Relaxed surfaces of AlGaZnSiAs4 (P-421m)

Miller indices refer to the conventional cell with roughly a = 5.7 Å, c = 11.1 Å. A slab's termination, or an adsorbate's site, needn't be the most stable one. Unless it was free, the lattice is the bulk crystal's, which may come from another functional.

A (102) slab with H added as an adsorbate (4 Al, 16 As, 4 Ga, 1 H, 4 Si and 4 Zn atoms, net moment 1 μB), relaxed in r2SCAN with the first 16 atoms held:
33
Lattice="5.6432 0 0 0 15.8443 0 0 0 19.9911" pbc="T T F"
As 4.31 3.841 5.453
As 4.178 7.853 5.489
As 4.15 11.623 5.58
As 4.352 15.655 5.608
Zn 3.101 1.861 6.191
Al 3.132 5.751 6.231
Si 3.092 9.679 6.295
Ga 3.071 13.73 6.277
Al 5.407 3.759 7.621
Zn 5.508 7.711 7.64
Ga 5.569 11.717 7.625
Si 5.471 15.696 7.662
As 1.23 1.76 7.762
As 1.303 5.724 7.832
As 1.325 9.704 7.789
As 1.229 13.762 7.822
As 4.108 15.612 9.647
As 4.026 3.815 9.714
As 4.057 7.679 9.677
As 4.187 11.688 9.677
Al 2.654 1.766 9.8
Si 2.653 5.763 9.815
Ga 2.721 9.739 9.892
Zn 2.628 13.592 9.907
Ga 0.25 7.74 11.242
Zn 0.216 3.954 11.276
Al 0.27 15.359 11.256
Si 5.588 11.646 11.583
As 1.138 1.718 11.718
As 1.573 5.815 11.902
As 1.354 9.768 11.923
As 1.405 13.45 12.052
H 4.616 11.584 12.711

A (102) slab with H added as an adsorbate (4 Al, 16 As, 4 Ga, 1 H, 4 Si and 4 Zn atoms, net moment 1 μB), relaxed in r2SCAN with the first 16 atoms held:
33
Lattice="5.6432 0 0 0 15.8443 0 0 0 19.9911" pbc="T T F"
As 4.31 3.841 5.453
As 4.178 7.853 5.489
As 4.15 11.623 5.58
As 4.352 15.655 5.608
Zn 3.101 1.861 6.191
Al 3.132 5.751 6.231
Si 3.092 9.679 6.295
Ga 3.071 13.73 6.277
Al 5.407 3.759 7.621
Zn 5.508 7.711 7.64
Ga 5.569 11.717 7.625
Si 5.471 15.696 7.662
As 1.23 1.76 7.762
As 1.303 5.724 7.832
As 1.325 9.704 7.789
As 1.229 13.762 7.822
As 4.109 15.695 9.643
As 4.053 3.806 9.728
As 4.057 7.665 9.677
As 4.169 11.647 9.685
Si 2.661 5.731 9.824
Zn 2.768 13.641 9.788
Al 2.579 1.82 9.856
Ga 2.693 9.695 9.883
Zn 0.28 3.748 11.295
Ga 0.244 7.674 11.25
Al 0.226 15.839 11.284
Si 5.522 11.534 11.588
As 1.124 13.566 11.645
As 1.551 5.756 11.884
As 1.35 9.735 11.955
As 1.524 1.783 12.069
H 1.835 13.515 12.969

A (102) slab with H added as an adsorbate (4 Al, 16 As, 4 Ga, 1 H, 4 Si and 4 Zn atoms, net moment 1 μB), relaxed in r2SCAN with the first 16 atoms held:
33
Lattice="5.6432 0 0 0 15.8443 0 0 0 19.9911" pbc="T T F"
As 4.31 3.841 5.453
As 4.178 7.853 5.489
As 4.15 11.623 5.58
As 4.352 15.655 5.608
Zn 3.101 1.861 6.191
Al 3.132 5.751 6.231
Si 3.092 9.679 6.295
Ga 3.071 13.73 6.277
Al 5.407 3.759 7.621
Zn 5.508 7.711 7.64
Ga 5.569 11.717 7.625
Si 5.471 15.696 7.662
As 1.23 1.76 7.762
As 1.303 5.724 7.832
As 1.325 9.704 7.789
As 1.229 13.762 7.822
As 4.04 3.827 9.724
As 4.067 7.675 9.678
As 4.177 11.697 9.692
As 4.124 15.615 9.654
Al 2.682 1.776 9.758
Si 2.656 5.761 9.812
Ga 2.723 9.733 9.891
Zn 2.622 13.61 9.9
Ga 0.256 7.739 11.247
Zn 0.207 3.972 11.296
Al 0.266 15.355 11.266
Si 5.615 11.649 11.562
As 1.168 1.727 11.718
As 1.589 5.82 11.91
As 1.351 9.772 11.934
As 1.398 13.453 12.073
H 2.158 1.655 12.852

A (102) slab with H added as an adsorbate (4 Al, 16 As, 4 Ga, 1 H, 4 Si and 4 Zn atoms, net moment 1 μB), relaxed in r2SCAN with the first 16 atoms held:
33
Lattice="5.6432 0 0 0 15.8443 0 0 0 19.9911" pbc="T T F"
As 4.31 3.841 5.453
As 4.178 7.853 5.489
As 4.15 11.623 5.58
As 4.352 15.655 5.608
Zn 3.101 1.861 6.191
Al 3.132 5.751 6.231
Si 3.092 9.679 6.295
Ga 3.071 13.73 6.277
Al 5.407 3.759 7.621
Zn 5.508 7.711 7.64
Ga 5.569 11.717 7.625
Si 5.471 15.696 7.662
As 1.23 1.76 7.762
As 1.303 5.724 7.832
As 1.325 9.704 7.789
As 1.229 13.762 7.822
As 4.027 3.804 9.722
As 4.128 7.664 9.706
As 4.156 11.668 9.708
As 4.128 15.668 9.656
Si 2.69 5.777 9.788
Al 2.585 1.778 9.865
Ga 2.72 9.652 9.873
Zn 2.699 13.662 9.85
Si 0.288 11.688 11.204
Al 0.318 15.591 11.248
Zn 0.225 3.503 11.306
As 1.204 5.746 11.598
Ga 5.49 7.831 11.772
As 1.362 9.785 11.93
As 1.37 13.526 11.998
As 1.515 1.644 12.054
H 4.635 7.689 13.063

A (102) slab (4 Al, 16 As, 4 Ga, 4 Si and 4 Zn atoms), relaxed in r2SCAN with the first 16 atoms held:
32
Lattice="5.6432 0 0 0 15.8443 0 0 0 19.9911" pbc="T T F"
As 4.31 3.841 5.453
As 4.178 7.853 5.489
As 4.15 11.623 5.58
As 4.352 15.655 5.608
Zn 3.101 1.861 6.191
Al 3.132 5.751 6.231
Si 3.092 9.679 6.295
Ga 3.071 13.73 6.277
Al 5.407 3.759 7.621
Zn 5.508 7.711 7.64
Ga 5.569 11.717 7.625
Si 5.471 15.696 7.662
As 1.23 1.76 7.762
As 1.303 5.724 7.832
As 1.325 9.704 7.789
As 1.229 13.762 7.822
As 4.051 3.795 9.729
As 4.057 7.636 9.671
As 4.15 11.692 9.704
As 4.122 15.673 9.659
Si 2.65 5.704 9.829
Al 2.584 1.796 9.871
Ga 2.75 9.676 9.866
Zn 2.685 13.684 9.851
Ga 0.254 7.67 11.221
Si 0.274 11.713 11.196
Zn 0.279 3.698 11.301
Al 0.307 15.644 11.262
As 1.536 5.744 11.885
As 1.338 9.773 11.912
As 1.484 1.711 12.038
As 1.352 13.541 12.004
